Relaxed surfaces of MgAl2O4 (Fd-3m)

Miller indices refer to the conventional cell with roughly a = 8.1 Å. A slab's termination, or an adsorbate's site, needn't be the most stable one. Unless it was free, the lattice is the bulk crystal's, which may come from another functional.

A (100) slab (24 Al, 12 Mg and 48 O atoms), relaxed in r2SCAN+rVV10:
84
Lattice="8.0709 0 0 0 8.0709 0 0 0 26.4264" pbc="T T F"
O 1.898 2.081 7.992
O 0.147 3.832 8.03
O 5.803 6.247 8.03
O 4.052 7.998 7.992
Mg 1.979 0.008 8.208
O 7.961 0.178 8.224
O 6.06 1.83 8.224
Mg 3.972 2.001 8.207
O 3.801 4.089 8.224
O 2.149 5.99 8.224
Al 8.044 2.058 8.291
Al 1.921 4.006 8.292
Al 4.029 6.073 8.291
Al 5.977 8.021 8.292
Mg 7.011 5.04 8.961
O 6.132 0.103 10.115
O 7.889 1.905 10.115
O 2.074 4.161 10.115
O 3.876 5.918 10.115
Al 6.01 2.039 10.197
O 4.128 2.157 10.219
Al 4.01 4.039 10.197
O 5.923 3.952 10.247
Al 1.94 6.04 10.197
O 0.027 6.127 10.247
O 1.822 7.922 10.219
Al 8.011 8.04 10.197
Mg 0.967 3.012 11.199
Mg 4.983 7.067 11.199
Al 1.979 0.008 12.146
Al 3.971 2 12.145
O 5.888 2.13 12.075
O 4.101 3.917 12.075
O 1.85 6.162 12.075
O 0.063 7.95 12.075
Al 6.013 4.042 12.169
Al 8.008 6.037 12.169
O 3.87 0.11 12.289
O 2.081 1.899 12.288
O 7.912 4.138 12.293
O 6.109 5.941 12.293
Mg 7.011 1.004 13.184
Mg 2.975 5.04 13.184
O 2.081 0.11 14.08
O 3.87 1.899 14.08
O 6.109 4.138 14.076
O 7.912 5.941 14.076
Al 3.971 0.008 14.224
Al 1.979 2 14.223
Al 8.008 4.042 14.2
Al 6.013 6.037 14.2
O 0.063 2.129 14.294
O 1.85 3.917 14.294
O 4.101 6.162 14.294
O 5.888 7.95 14.294
Mg 4.983 3.012 15.17
Mg 0.967 7.067 15.17
O 0.027 3.952 16.122
O 5.923 6.127 16.122
Al 8.011 2.039 16.172
O 1.822 2.157 16.15
Al 1.94 4.039 16.172
Al 4.01 6.04 16.172
O 4.128 7.922 16.15
Al 6.01 8.04 16.172
O 7.889 0.103 16.254
O 6.132 1.905 16.254
O 3.876 4.161 16.254
O 2.074 5.918 16.254
Mg 7.011 5.039 17.408
O 6.06 0.178 18.145
O 7.961 1.83 18.145
Al 5.977 2.058 18.077
Al 4.029 4.006 18.078
O 2.149 4.089 18.145
O 3.801 5.99 18.145
Al 1.921 6.073 18.077
Al 8.044 8.021 18.078
Mg 3.972 0.007 18.162
Mg 1.979 2.001 18.16
O 5.803 3.832 18.339
O 0.147 6.247 18.339
O 4.052 2.081 18.377
O 1.898 7.998 18.377

A (100) slab (40 Al, 20 Mg and 80 O atoms), relaxed in r2SCAN+rVV10 with the first 54 atoms held:
140
Lattice="8.0709 0 0 0 8.0709 0 0 0 34.4973" pbc="T T F"
O 2.127 0.109 14.113
O 3.927 1.909 14.113
O 6.162 4.144 14.113
O 7.962 5.944 14.113
Al 4.035 0 14.222
Al 2.018 2.018 14.222
Al 0 4.035 14.222
Al 6.053 6.053 14.222
O 0.109 2.127 14.331
O 1.909 3.927 14.331
O 4.144 6.162 14.331
O 5.944 7.962 14.331
Mg 5.044 3.027 15.231
Mg 1.009 7.062 15.231
O 1.909 2.127 16.131
O 0.109 3.927 16.131
O 5.944 6.162 16.131
O 4.144 7.962 16.131
Al 6.053 0 16.24
Al 0 2.018 16.24
Al 2.018 4.035 16.24
Al 4.035 6.053 16.24
O 7.962 0.109 16.349
O 6.162 1.909 16.349
O 3.927 4.144 16.349
O 2.127 5.944 16.349
Mg 3.027 1.009 17.249
Mg 7.062 5.044 17.249
O 6.162 0.109 18.149
O 7.962 1.909 18.149
O 2.127 4.144 18.149
O 3.927 5.944 18.149
Al 0 0 18.258
Al 6.053 2.018 18.258
Al 4.035 4.035 18.258
Al 2.018 6.053 18.258
O 4.144 2.127 18.366
O 5.944 3.927 18.366
O 0.109 6.162 18.366
O 1.909 7.962 18.366
Mg 1.009 3.027 19.266
Mg 5.044 7.062 19.266
O 5.944 2.127 20.166
O 4.144 3.927 20.166
O 1.909 6.162 20.166
O 0.109 7.962 20.166
Al 2.018 0 20.275
Al 4.035 2.018 20.275
Al 6.053 4.035 20.275
Al 0 6.053 20.275
O 3.927 0.109 20.384
O 2.127 1.909 20.384
O 7.962 4.144 20.384
O 6.162 5.944 20.384
O 1.949 2.086 8.017
O 4.102 8.003 8.017
O 0.197 3.837 8.058
O 5.853 6.252 8.058
Mg 2.029 0.013 8.235
O 8.011 0.183 8.249
O 6.111 1.836 8.249
Mg 4.022 2.006 8.235
O 3.852 4.095 8.249
O 2.199 5.995 8.249
Al 0.022 2.062 8.316
Al 1.972 4.012 8.316
Al 4.079 6.077 8.316
Al 6.028 8.027 8.316
Mg 7.061 5.045 8.988
O 6.183 0.11 10.14
O 7.94 1.909 10.14
O 2.126 4.166 10.14
O 3.925 5.923 10.14
Al 6.061 2.045 10.223
O 4.18 2.163 10.246
Al 4.061 4.045 10.223
Al 1.99 6.045 10.223
O 1.872 7.926 10.246
Al 8.061 8.044 10.223
O 5.975 3.959 10.276
O 0.076 6.131 10.276
Mg 1.017 3.018 11.219
Mg 5.036 7.07 11.219
O 5.941 2.135 12.102
O 4.152 3.924 12.102
O 1.9 6.165 12.102
O 0.111 7.954 12.102
Al 2.025 0.008 12.178
Al 4.028 2.01 12.178
Al 6.063 4.046 12.203
Al 8.06 6.043 12.203
O 3.921 0.114 12.312
O 2.131 1.904 12.311
O 7.965 4.141 12.323
O 6.159 5.947 12.323
Mg 7.062 1.01 13.218
Mg 3.027 5.045 13.218
Mg 7.062 1.008 21.279
Mg 3.027 5.044 21.279
O 2.131 0.114 22.186
O 3.921 1.904 22.186
O 6.159 4.141 22.175
O 7.965 5.947 22.175
Al 4.028 0.007 22.32
Al 2.025 2.01 22.32
Al 8.06 4.045 22.295
Al 6.063 6.043 22.295
O 0.111 2.134 22.395
O 1.9 3.923 22.395
O 4.152 6.165 22.395
O 5.941 7.954 22.395
Mg 5.036 3.018 23.278
Mg 1.017 7.07 23.278
O 0.076 3.958 24.221
O 5.975 6.13 24.221
Al 8.061 2.044 24.274
O 1.872 2.163 24.251
Al 1.99 4.044 24.274
Al 4.061 6.044 24.274
O 4.18 7.925 24.251
Al 6.061 8.044 24.274
O 7.94 0.109 24.357
O 6.183 1.908 24.357
O 3.925 4.166 24.357
O 2.126 5.922 24.357
Mg 7.061 5.044 25.509
O 6.111 0.182 26.248
O 8.011 1.835 26.248
Al 6.028 2.062 26.181
Al 4.079 4.012 26.181
O 2.199 4.094 26.248
O 3.852 5.994 26.248
Al 1.972 6.077 26.181
Al 0.022 8.026 26.181
Mg 4.022 0.012 26.262
Mg 2.029 2.005 26.263
O 5.853 3.836 26.439
O 0.197 6.251 26.439
O 4.102 2.085 26.481
O 1.949 8.003 26.48

A (310) slab (32 Al, 16 Mg and 64 O atoms), relaxed in r2SCAN+rVV10:
112
Lattice="8.0709 0 0 0 12.7613 0 0 0 24.6668" pbc="T T F"
O 2.417 2.73 7.316
O 5.906 2.731 7.254
O 7.598 11.697 7.476
Al 4.145 2.86 7.583
O 4.307 4.631 7.738
Mg 7.103 1.141 7.797
Mg 2.048 4.556 7.947
Al 6.179 4.42 8.01
O 8.053 4.642 8.001
O 4.28 11.031 7.981
Al 6.062 11.23 8.086
O 1.976 6.515 8.374
O 2.208 0.155 8.508
O 6.214 6.236 8.577
Mg 4.132 6.414 8.577
Al 0.042 6.4 8.687
O 5.775 0.114 8.78
Al 3.929 12.717 8.787
Mg 0.947 11.513 8.873
Al 2.017 1.897 9.003
O 0.209 8.155 8.972
O 3.958 1.84 9.063
O 0.12 1.964 9.203
O 3.894 8.289 9.208
Al 1.995 8.182 9.25
O 2.111 10.028 9.705
Al 4.044 10.135 9.657
O 6.022 10.379 9.685
O 1.904 3.696 9.778
Al 0.05 3.792 9.829
O 6.245 3.959 9.788
Mg 7.123 8.914 10.326
O 7.995 5.664 10.373
O 4.157 11.956 10.426
Mg 5.118 2.528 10.462
Al 6.112 5.766 10.492
O 4.236 5.879 10.534
Al 6.067 12.169 10.546
O 7.984 12.173 10.526
O 1.948 1.429 10.947
Al 0.066 1.242 11.038
O 2.156 7.783 11.037
Al 4.088 7.665 11.105
O 6.22 1.148 11.221
O 6.015 7.55 11.163
O 0.154 3.092 11.549
O 3.955 9.49 11.473
Al 2.104 3.191 11.596
Al 2.047 9.578 11.646
Mg 3.015 0.031 11.735
O 4.006 3.29 11.829
Mg 1.047 6.381 11.771
O 0.144 9.621 11.8
Al 4.074 5.123 12.319
O 5.974 5.266 12.304
Al 0.038 11.467 12.348
O 6.226 11.623 12.312
O 2.19 4.966 12.355
O 1.939 11.323 12.363
O 8.042 0.538 12.838
Mg 7.051 3.797 12.932
O 4.18 6.968 12.867
Mg 5.082 10.209 12.895
Al 6.082 7.012 13.021
Al 6.14 0.638 13.071
O 4.19 0.736 13.118
O 7.99 7.099 13.193
O 2.185 2.68 13.446
O 1.98 9.04 13.504
Al 4.102 2.587 13.628
O 6.192 8.807 13.63
Al 0.053 8.924 13.562
O 5.984 2.399 13.719
Al 2.032 4.421 14.121
O 3.948 4.416 14.141
O 0.201 10.711 14.133
Mg 1.082 1.3 14.205
O 0.121 4.633 14.241
Al 2.076 10.824 14.175
Mg 3.088 7.675 14.341
O 3.959 10.925 14.294
Al 4.085 0.037 14.838
O 5.94 0.132 14.889
O 2.21 12.631 14.879
O 1.987 6.211 14.982
Al 0.009 6.455 15.01
O 6.146 6.562 14.962
Al 6.03 8.408 15.417
O 4.155 1.865 15.464
O 7.93 8.3 15.459
O 7.993 1.988 15.604
Al 6.053 1.932 15.664
O 4.244 8.434 15.694
Mg 4.982 5.077 15.794
O 1.74 3.714 15.887
Al 7.964 3.873 15.88
Al 4.078 10.19 15.98
Mg 0.097 10.176 16.09
O 2.178 10.354 16.089
O 6.243 3.674 16.159
O 6.011 10.075 16.293
Al 2.027 5.36 16.581
O 0.244 5.559 16.686
O 4.017 11.947 16.666
Mg 6.084 12.033 16.72
Al 2.143 12.169 16.657
Mg 3.067 2.687 16.87
O 0.271 11.959 16.928
Al 0.11 0.968 17.084
O 3.563 4.892 17.191
O 1.871 1.097 17.412
O 6.452 1.098 17.351

A (100) slab (24 Al, 12 Mg and 48 O atoms), relaxed in r2SCAN+rVV10 with the first 30 atoms held:
84
Lattice="5.707 0 0 0 11.414 0 0 0 26.4264" pbc="T T F"
Mg 2.854 1.427 11.195
Mg 2.854 7.134 11.195
O 0 3.008 12.095
O 0 5.553 12.095
O 0 8.715 12.095
O 0 11.26 12.095
Al 1.427 4.28 12.204
Al 4.28 4.28 12.204
Al 1.427 9.987 12.204
Al 4.28 9.987 12.204
O 2.854 3.008 12.313
O 2.854 5.553 12.313
O 2.854 8.715 12.313
O 2.854 11.26 12.313
Mg 0 1.427 13.213
Mg 0 7.134 13.213
O 1.581 4.28 14.113
O 4.126 4.28 14.113
O 1.581 9.987 14.113
O 4.126 9.987 14.113
Al 2.854 0 14.222
Al 2.854 2.854 14.222
Al 2.854 5.707 14.222
Al 2.854 8.561 14.222
O 1.581 1.427 14.331
O 4.126 1.427 14.331
O 1.581 7.134 14.331
O 4.126 7.134 14.331
Mg 0 4.28 15.231
Mg 0 9.987 15.231
O 2.854 0.088 8.003
O 2.854 8.473 8.003
O 2.853 2.558 8.07
O 2.853 6.003 8.07
O 0 0.01 8.243
O 0 2.53 8.229
O 0 6.03 8.229
O 0 8.55 8.244
Al 1.473 1.447 8.305
Al 4.234 1.447 8.305
Al 1.473 7.113 8.305
Al 4.234 7.113 8.305
Mg 1.514 9.987 8.299
Mg 4.193 9.987 8.3
Mg 2.853 4.28 8.955
O 1.257 1.395 10.125
O 4.45 1.395 10.125
Al 0 2.883 10.137
Al 0 5.677 10.137
O 1.257 7.165 10.125
O 4.45 7.165 10.125
O 1.288 4.28 10.245
O 4.419 4.28 10.245
Al 0 8.563 10.267
O 1.258 9.987 10.274
O 4.449 9.987 10.274
Al 0 11.412 10.267
O 2.853 0.115 16.144
O 2.854 8.445 16.144
Al 1.44 1.405 16.213
Al 4.267 1.405 16.213
O 2.853 2.65 16.188
O 2.853 5.91 16.188
Al 1.44 7.156 16.213
Al 4.267 7.156 16.213
O 0 0.177 16.321
O 0 2.686 16.278
O 0 5.874 16.278
O 0 8.383 16.32
Mg 2.853 9.987 17.436
Al 0 2.913 18.089
Al 0 5.648 18.089
O 1.259 1.52 18.189
O 4.448 1.52 18.189
Mg 2.853 2.839 18.195
Mg 2.854 5.721 18.195
O 1.259 7.04 18.188
O 4.448 7.04 18.188
Al 0 8.618 18.155
Al 0 11.356 18.155
O 1.278 4.28 18.414
O 4.429 4.28 18.414
O 1.194 9.987 18.382
O 4.513 9.987 18.382

A (311) slab (20 Al, 10 Mg and 40 O atoms), relaxed in r2SCAN+rVV10 with the first 26 atoms held:
70
Lattice="5.707 0 0 -2.8535 9.464 0 0 0 26.4874" pbc="T T F"
O 0.154 8.557 11.007
O 2.699 8.557 11.007
Al 4.28 0.43 11.517
O -0.154 1.767 12.027
O 3.008 1.767 12.027
O 1.427 6.638 12.093
O -1.427 6.546 12.29
Mg 1.427 4.732 12.43
Al 4.28 3.011 12.734
Al 0 7.743 12.734
Al 2.854 7.743 12.734
Mg 1.427 1.291 13.038
O 1.427 8.941 13.178
O -0.154 4.255 13.441
O 3.008 4.255 13.441
O -1.427 8.848 13.375
Al -1.427 5.592 13.951
O 4.28 2.337 14.526
O -0.154 6.929 14.46
O 3.008 6.929 14.46
O 1.427 2.244 14.723
Mg 4.28 0.43 14.863
Al 0 3.441 15.167
Al 2.854 3.441 15.167
Al -1.427 8.173 15.167
Mg 1.427 6.453 15.472
O 2.87 1.58 7.001
O -1.409 5.745 7.283
Mg 4.253 3.837 7.493
O 1.464 5.724 7.469
Al 1.704 2.299 8.019
Al -0.025 6.735 7.959
Al 2.939 6.781 7.977
Mg 3.76 0.356 8.179
O -1.358 7.999 8.249
O 0.215 3.255 8.348
O 1.447 7.995 8.413
O 2.78 3.554 8.704
Al 1.466 4.794 9.102
O 1.504 1.431 9.604
O 0.176 6.034 9.657
O 2.711 6.103 9.685
O 4.289 1.364 9.801
Mg -1.458 8.943 9.965
Al -0.001 2.523 10.303
Al 2.884 2.604 10.38
Al 1.435 7.324 10.357
O 1.376 3.743 10.703
Mg -1.412 5.572 10.671
O 4.311 3.662 10.907
O 4.258 4.645 15.604
O 1.424 4.541 15.718
O -2.696 9.421 15.765
O -0.182 9.434 15.762
Al 1.477 1.226 16.42
O 0.178 2.576 16.87
O 2.703 2.661 16.937
O -1.473 7.491 16.943
O 1.535 7.338 17.185
Al 1.376 3.908 17.479
Mg -1.608 5.603 17.468
Al 2.799 8.702 17.454
Mg 4.309 2.057 17.87
Al -0.064 8.581 17.939
O 1.37 0.295 18.021
O 4.268 0.198 18.109
O 0.01 4.839 18.166
O 2.455 5.063 18.379
Al 1.064 6.219 18.583
O 0.081 7.428 19.282

A (110) slab (32 Al, 16 Mg and 64 O atoms), relaxed in r2SCAN+rVV10:
112
Lattice="8.0709 0 0 0 11.414 0 0 0 25.734" pbc="T T F"
O 7.548 3.414 7.211
O 0.523 8 7.211
O 4.235 4.225 7.393
O 3.836 7.189 7.393
Al 6.016 4.106 7.561
Al 2.055 7.308 7.561
Mg 7.013 1.599 8.419
Mg 0.877 4.148 8.431
Mg 7.194 7.266 8.431
Mg 1.058 9.815 8.419
O 5.779 0.022 8.519
Al 4.035 5.707 8.542
O 2.292 11.392 8.519
O 2.16 2.764 8.639
O 6.035 5.583 8.599
O 2.035 5.831 8.599
O 5.911 8.65 8.639
Al 3.877 3.052 8.831
Al 4.194 8.362 8.831
Al 4.035 0 8.893
O 5.726 2.937 8.914
O 2.345 8.477 8.914
Al 1.939 1.407 9.829
Al 6.132 10.007 9.829
O 3.855 1.473 9.875
O 4.216 9.941 9.875
O 0.078 1.428 10.021
O 4.119 4.426 9.991
O 3.952 6.988 9.991
O 7.993 9.986 10.021
Al 6.025 4.33 10.188
O 7.93 4.292 10.184
O 0.14 7.122 10.184
Al 2.046 7.084 10.188
Al 0 0 11.325
O 1.895 0.155 11.328
O 6.176 11.259 11.328
Mg 5.09 1.447 11.402
O 1.883 2.697 11.388
Al 0.009 2.869 11.422
Al 8.062 8.545 11.422
O 6.188 8.717 11.388
Mg 2.981 9.967 11.402
O 6.161 3.037 11.547
Al 0 5.707 11.492
O 1.91 8.377 11.547
Mg 2.989 4.273 11.553
O 6.18 5.57 11.555
O 1.891 5.844 11.555
Mg 5.082 7.141 11.553
O 0.1 1.407 12.616
O 7.971 10.007 12.616
Al 2.039 1.422 12.744
Al 6.032 9.992 12.744
O 7.983 4.275 12.765
O 0.088 7.139 12.765
O 3.948 1.432 12.969
Al 6.074 4.285 12.99
Al 1.997 7.129 12.99
O 4.123 9.982 12.969
O 4.136 4.3 13.119
O 3.935 7.114 13.119
Al 4.035 0 14.242
O 2.145 0.137 14.179
Mg 7.025 1.434 14.181
O 2.125 2.67 14.187
O 5.946 8.744 14.187
Mg 1.046 9.98 14.181
O 5.926 11.277 14.179
Al 4.045 2.838 14.312
O 5.918 3.01 14.346
Mg 1.054 4.26 14.332
Mg 7.017 7.154 14.332
O 2.153 8.404 14.346
Al 4.026 8.576 14.312
O 5.93 5.552 14.406
Al 4.035 5.707 14.409
O 2.141 5.862 14.406
Al 1.99 1.377 15.546
O 3.895 1.415 15.55
O 4.176 9.999 15.55
Al 6.081 10.037 15.546
O 0.083 1.281 15.743
O 4.113 4.279 15.713
O 3.958 7.135 15.713
O 7.988 10.133 15.743
O 7.89 4.234 15.859
Al 5.974 4.3 15.905
Al 2.097 7.114 15.905
O 0.18 7.181 15.859
O 1.69 2.77 16.82
Al 0 5.707 16.841
O 6.381 8.644 16.82
Al 7.912 2.655 16.903
Al 0.159 8.759 16.903
O 2 0.124 17.135
O 6.195 2.943 17.095
O 1.876 8.471 17.095
O 6.071 11.29 17.135
Al 0 0 17.192
O 1.744 5.685 17.215
O 6.327 5.729 17.215
Mg 4.912 1.559 17.303
Mg 2.978 4.108 17.315
Mg 5.093 7.306 17.315
Mg 3.159 9.855 17.303
Al 1.981 1.601 18.173
Al 6.09 9.813 18.173
O 0.199 1.482 18.341
O 7.872 9.932 18.341
O 3.512 2.293 18.523
O 4.559 9.121 18.523

A (311) slab (40 Al, 20 Mg and 80 O atoms), relaxed in r2SCAN+rVV10:
140
Lattice="9.8848 0 0 3.2949 10.9281 0 0 0 26.4874" pbc="T T F"
O 6.735 1.057 7.581
O 6.786 4.08 7.637
Al 6.1 5.618 7.552
O 7.533 6.505 7.636
O 9.181 9.038 7.589
O 0.859 1.205 7.825
O 2.586 6.698 7.797
O 1.698 3.926 7.923
Mg 8.777 1.596 7.972
Mg 10.554 7.47 7.983
O 3.392 9.443 8.008
Al 2.255 2.21 8.436
Al 3.034 5.035 8.417
Al 10.007 10.4 8.4
Mg 5.822 2.523 8.46
Al 8.259 4.96 8.483
Al 3.903 7.794 8.456
Mg 7.608 8.327 8.475
Al 4.799 10.546 8.473
O 4.78 6.01 8.564
O 3.068 0.576 8.726
O 3.938 3.315 8.848
O 5.629 8.711 8.866
O 9.017 3.375 9.002
O 9.787 5.843 8.993
O 8.319 0.295 9.303
O 10.924 8.789 9.316
Al 10.658 4.208 9.539
Al 12.418 9.684 9.755
O 2.458 5.068 10.138
O 9.242 10.612 10.13
O 1.707 2.658 10.154
O 7.546 5.181 10.154
O 3.49 8.033 10.211
O 4.185 10.467 10.232
O 6.656 2.457 10.315
O 8.34 7.917 10.331
Mg 4.076 0.255 10.37
Mg 5.719 5.735 10.499
Al 7.424 0.733 10.841
Al 3.294 3.476 10.777
Al 8.193 3.461 10.793
Al 9.052 6.235 10.804
Al 5.029 8.917 10.825
Al 9.921 8.931 10.847
Mg 0.788 1.248 11.125
O 9.756 4.506 11.191
Mg 2.452 6.717 11.17
O 11.426 9.968 11.42
O 8.873 1.839 11.476
O 4.097 1.901 11.455
O 4.827 4.35 11.472
O 10.52 7.207 11.493
O 5.799 7.35 11.519
O 6.543 9.795 11.498
Al 5.749 2.736 11.971
Al 7.44 8.187 12.013
O 6.654 1.166 12.516
O 7.385 3.597 12.511
O 8.323 6.565 12.533
O 9.059 8.994 12.535
O 2.647 3.681 12.593
O 4.331 9.116 12.634
O 1.714 0.971 12.803
O 3.398 6.429 12.841
Mg 10.695 4.226 12.896
Mg 12.398 9.679 13.035
Al 3.273 1.987 13.208
Al 8.228 2.018 13.234
Al 4.119 4.719 13.244
Al 5.766 10.183 13.244
Al 9.894 7.419 13.254
Al 4.964 7.451 13.279
Mg 9.019 10.687 13.453
O 4.84 3.009 13.647
Mg 7.427 5.211 13.591
O 6.523 8.467 13.684
O 3.906 0.322 13.854
O 5.59 5.757 13.895
O 9.063 0.444 13.953
O 9.799 2.872 13.954
O 10.737 5.841 13.977
O 11.468 8.272 13.972
Al 0.797 1.251 14.474
Al 2.488 6.702 14.517
O 2.439 2.088 14.968
O 7.603 2.23 14.994
O 3.411 5.088 15.016
O 4.14 7.537 15.033
O 9.249 7.599 15.012
O 4.989 10.571 14.989
O 9.991 10.398 15.067
Mg 5.786 2.721 15.318
O 8.366 4.932 15.297
Mg 7.45 8.19 15.363
Al 8.201 0.507 15.64
Al 10.698 8.705 15.646
Al 3.209 0.521 15.663
Al 9.07 3.203 15.683
Al 4.943 5.962 15.711
Al 9.929 5.977 15.694
Mg 2.519 3.702 15.989
Mg 4.161 9.183 16.117
O 9.782 1.52 16.156
O 11.466 6.981 16.173
O 4.747 1.405 16.276
O 10.576 4.257 16.333
O 5.779 4.37 16.35
O 6.53 6.78 16.333
O 7.347 9.899 16.255
O 12.175 9.754 16.358
Al 8.999 10.682 16.732
Al 7.464 5.23 16.948
O 7.198 0.649 17.172
O 9.803 9.143 17.184
O 8.335 3.595 17.494
O 9.105 6.063 17.486
O 2.609 0.727 17.621
O 4.3 6.123 17.64
O 5.169 8.862 17.761
O 3.458 3.428 17.923
Mg 0.629 1.111 18.013
Al 4.334 1.644 18.031
Al 9.863 4.478 18.005
Mg 2.416 6.915 18.028
Al 6.733 9.82 18.014
Al 5.204 4.403 18.071
Al 5.982 7.227 18.051
Al 11.41 9.966 18.087
Mg 7.568 1.968 18.504
Mg 9.345 7.842 18.515
O 8.14 10.923 18.479
O 6.539 5.512 18.565
O 5.652 2.739 18.69
O 7.379 8.232 18.662
O 8.941 0.4 18.899
O 10.589 2.933 18.851
Al 2.137 3.82 18.935
O 11.336 5.358 18.85
O 11.387 8.381 18.907
